Relaxed structures from a DFT study of anatase TiO2 with 1 Mg for Ti and 2 Ta for Ti in 8 formula units; lowest arrangement found, stress-free

They can include metastable forms, forms that only their symmetry keeps from distorting, and reference structures, such as a clean host or a free molecule. Many lattices were held, and may come from another functional. Learned potentials proposed many of the starting structures, and made any amorphous part.

A crystal, started in the anatase structure (MgTa2Ti5O16), loosely relaxed in PBEsol with the lattice free:
{"group": "P2", "cell": {"a": 5.385, "b": 5.384, "c": 9.775, "beta": 90.16}, "sites": [["Mg", "1d", 0.5, 0.4914, 0.5], ["O", "2e", 0.0005, 0.9912, 0.2888], ["O", "2e", 0.0008, 0.492, 0.7972], ["O", "2e", 0.2448, 0.7435, 0.4483], ["O", "2e", 0.2458, 0.2377, 0.5519], ["O", "2e", 0.2474, 0.7388, 0.0408], ["O", "2e", 0.2476, 0.2415, 0.9589], ["O", "2e", 0.4985, 0.9922, 0.2049], ["O", "2e", 0.4998, 0.4929, 0.2782], ["Ta", "1b", 0, 0.9911, 0.5], ["Ta", "1c", 0.5, 0.9891, 0], ["Ti", "1a", 0, 0.4884, 0], ["Ti", "2e", 0.2461, 0.7367, 0.2531], ["Ti", "2e", 0.2592, 0.2574, 0.7467]]}

A crystal, started in the anatase structure (MgTa2Ti5O16), loosely relaxed in PBEsol with the lattice free:
{"group": "P2", "cell": {"a": 5.395, "b": 5.396, "c": 9.736, "beta": 90.01}, "sites": [["Mg", "1a", 0, 0.7591, 0], ["O", "2e", 0.0034, 0.7568, 0.218], ["O", "2e", 0.0049, 0.252, 0.2958], ["O", "2e", 0.2505, 0.002, 0.4606], ["O", "2e", 0.2509, 0.5011, 0.5409], ["O", "2e", 0.2579, 0.4967, 0.9514], ["O", "2e", 0.2587, 0.0134, 0.0521], ["O", "2e", 0.4972, 0.2503, 0.786], ["O", "2e", 0.4993, 0.7554, 0.2957], ["Ta", "2e", 0.2439, 0.5077, 0.7513], ["Ti", "1b", 0, 0.2399, 0.5], ["Ti", "1c", 0.5, 0.2497, 0], ["Ti", "1d", 0.5, 0.7592, 0.5], ["Ti", "2e", 0.252, 0.0037, 0.2443]]}

A crystal, started in the anatase structure (MgTa2Ti5O16), relaxed in PBEsol with the lattice free:
{"group": "Cm", "cell": {"a": 7.623, "b": 7.607, "c": 9.771, "beta": 90.1}, "sites": [["Mg", "2a", 0.2465, 0.5, 0.246], ["O", "2a", 0.0002, 0.5, 0.7106], ["O", "2a", 0.0011, 0, 0.7114], ["O", "2a", 0.0045, 0, 0.301], ["O", "2a", 0.2466, 0.5, 0.4689], ["O", "2a", 0.2496, 0, 0.4629], ["O", "2a", 0.252, 0.5, 0.026], ["O", "2a", 0.2526, 0, 0.037], ["O", "2a", 0.4927, 0, 0.3042], ["O", "4b", 0.0011, 0.251, 0.9541], ["O", "4b", 0.2482, 0.2464, 0.1957], ["O", "4b", 0.2506, 0.2495, 0.7911], ["O", "4b", 0.4986, 0.2478, 0.5481], ["Ta", "2a", 0.2515, 0, 0.2441], ["Ta", "2a", 0.4942, 0.5, 0.5053], ["Ti", "2a", 0.0028, 0.5, 0.5029], ["Ti", "4b", 0.0009, 0.2546, 0.7582], ["Ti", "4b", 0.2512, 0.2576, 0.9974]]}

A crystal, started in the anatase structure (MgTa2Ti5O16), relaxed in r2SCAN+rVV10 with the lattice free:
{"group": "Cm", "cell": {"a": 7.627, "b": 7.614, "c": 9.724, "beta": 90.08}, "sites": [["Mg", "2a", 0.2466, 0.5, 0.2462], ["O", "2a", 0.0001, 0.5, 0.7108], ["O", "2a", 0.001, 0, 0.7116], ["O", "2a", 0.0042, 0, 0.2998], ["O", "2a", 0.2466, 0.5, 0.4686], ["O", "2a", 0.2495, 0, 0.4632], ["O", "2a", 0.2519, 0.5, 0.0267], ["O", "2a", 0.2522, 0, 0.0367], ["O", "2a", 0.4933, 0, 0.3028], ["O", "4b", 0.001, 0.2512, 0.955], ["O", "4b", 0.2484, 0.2469, 0.1973], ["O", "4b", 0.2506, 0.2497, 0.7908], ["O", "4b", 0.4987, 0.248, 0.547], ["Ta", "2a", 0.2516, 0, 0.2439], ["Ta", "2a", 0.4937, 0.5, 0.5046], ["Ti", "2a", 0.0029, 0.5, 0.5022], ["Ti", "4b", 0.0011, 0.2546, 0.758], ["Ti", "4b", 0.2511, 0.2581, 0.9983]]}

A crystal, started in the anatase structure (MgTa2Ti5O16), relaxed in LDA with the lattice free:
{"group": "Cm", "cell": {"a": 7.566, "b": 7.551, "c": 9.687, "beta": 90.11}, "sites": [["Mg", "2a", 0.2463, 0.5, 0.2457], ["O", "2a", 0.0003, 0.5, 0.711], ["O", "2a", 0.0011, 0, 0.7122], ["O", "2a", 0.0037, 0, 0.3004], ["O", "2a", 0.246, 0.5, 0.4685], ["O", "2a", 0.2498, 0, 0.4627], ["O", "2a", 0.2523, 0.5, 0.0259], ["O", "2a", 0.253, 0, 0.0362], ["O", "2a", 0.4935, 0, 0.3039], ["O", "4b", 0.0012, 0.251, 0.9547], ["O", "4b", 0.2479, 0.2472, 0.196], ["O", "4b", 0.2507, 0.2495, 0.7908], ["O", "4b", 0.4985, 0.2475, 0.5483], ["Ta", "2a", 0.2516, 0, 0.2439], ["Ta", "2a", 0.4939, 0.5, 0.5052], ["Ti", "2a", 0.0025, 0.5, 0.5032], ["Ti", "4b", 0.0009, 0.2544, 0.7583], ["Ti", "4b", 0.2514, 0.2576, 0.9973]]}
